Relaxed structures: P-4m2 AlInAs2(100) [zincblende (110)] on F-43m ZnTe(110)

1 cell of AlInAs2(100) on 1 of ZnTe(110), with [010] along [1-10]; the film is strained by +3.9% and +3.2% in the plane and −2.1% along its normal. The learned potential PET-MAD placed the film on the substrate, for up to three pairs of terminations. DFT then relaxed up to 6 Å on each side of the interface, with the rest of the substrate held and the rest of the film rigid, and the same atoms of each slab alone.

The strained slab of P-4m2 AlInAs2(100) [zincblende (110)] alone (6 Al, 12 As and 6 In atoms), relaxed in r2SCAN+rVV10:
24
Lattice="4.303 0 0 0 6.0853 0 0 0 35.84" pbc="T T F"
As 4.277 1.508 6.556
Al 2.126 2.568 7.287
In 4.279 6.034 8.715
As 2.127 4.445 8.859
As 4.279 1.595 10.83
Al 2.128 2.968 10.881
As 2.127 4.409 12.893
In 4.277 6.012 12.891
As 4.28 1.627 14.918
Al 2.127 2.974 14.92
As 2.127 4.409 16.947
In 4.277 6.012 16.946
As 4.28 1.627 18.973
Al 2.127 2.974 18.975
As 2.127 4.409 21.002
In 4.277 6.012 21
As 4.28 1.627 23.027
Al 2.127 2.974 23.029
In 4.284 5.999 25.03
As 2.133 4.38 25.064
As 4.287 1.623 27.106
Al 2.136 2.965 27.143
In 4.284 5.572 28.614
As 2.135 4.232 29.253

The interface (6 Al, 12 As, 6 In, 9 Te and 9 Zn atoms), relaxed in r2SCAN+rVV10:
42
Lattice="4.303 0 0 0 6.0853 0 0 0 56" pbc="T T F"
Te 2.148 4.4 6.991
Zn 4.298 5.62 7.72
Zn 2.15 3.059 9.252
Te 4.3 1.528 9.357
Te 2.152 4.547 11.46
Zn 0.001 6.075 11.504
Te 0 1.521 13.626
Zn 2.151 3.043 13.626
Zn 0 0 15.778
Te 2.151 4.564 15.778
Te 0 1.521 17.929
Zn 2.151 3.043 17.929
Zn 0.007 0.011 20.089
Te 2.158 4.576 20.058
Zn 2.163 3.034 22.184
Te 0.011 1.517 22.251
Te 2.165 4.612 24.288
Zn 0.014 0.076 24.488
As 0.018 1.398 26.522
In 2.171 2.924 26.591
As 2.171 4.719 28.511
Al 0.019 6.056 28.529
In 2.174 3.01 30.541
As 0.021 1.41 30.551
As 2.172 4.709 32.566
Al 0.019 6.056 32.568
As 0.019 1.406 34.595
In 2.169 3.009 34.593
As 2.172 4.709 36.621
Al 0.019 6.056 36.623
As 0.019 1.406 38.65
In 2.169 3.009 38.648
As 2.172 4.709 40.675
Al 0.019 6.056 40.677
As 0.019 1.406 42.704
In 2.169 3.009 42.702
Al 0.021 6.043 44.711
As 2.173 4.683 44.754
As 0.029 1.437 46.719
In 2.181 3.027 46.861
Al 0.022 5.67 48.303
As 2.177 4.604 49.009

The strained slab of P-4m2 AlInAs2(100) [zincblende (110)] alone (6 Al, 12 As and 6 In atoms), relaxed in r2SCAN+rVV10:
24
Lattice="4.303 0 0 0 6.0853 0 0 0 35.84" pbc="T T F"
As 0.019 1.242 6.584
In 2.17 2.58 7.212
As 2.172 4.714 8.719
Al 0.02 6.071 8.698
As 0.021 1.393 10.78
In 2.173 3.005 10.79
As 2.172 4.709 12.809
Al 0.019 6.056 12.811
As 0.019 1.406 14.838
In 2.169 3.009 14.837
As 2.172 4.709 16.864
Al 0.019 6.056 16.866
As 0.019 1.406 18.893
In 2.169 3.009 18.891
As 2.172 4.709 20.918
Al 0.019 6.056 20.92
As 0.019 1.406 22.947
In 2.169 3.009 22.946
As 2.173 4.683 24.998
Al 0.021 6.043 24.954
As 0.029 1.437 26.962
In 2.181 3.027 27.105
Al 0.022 5.67 28.546
As 2.177 4.604 29.252
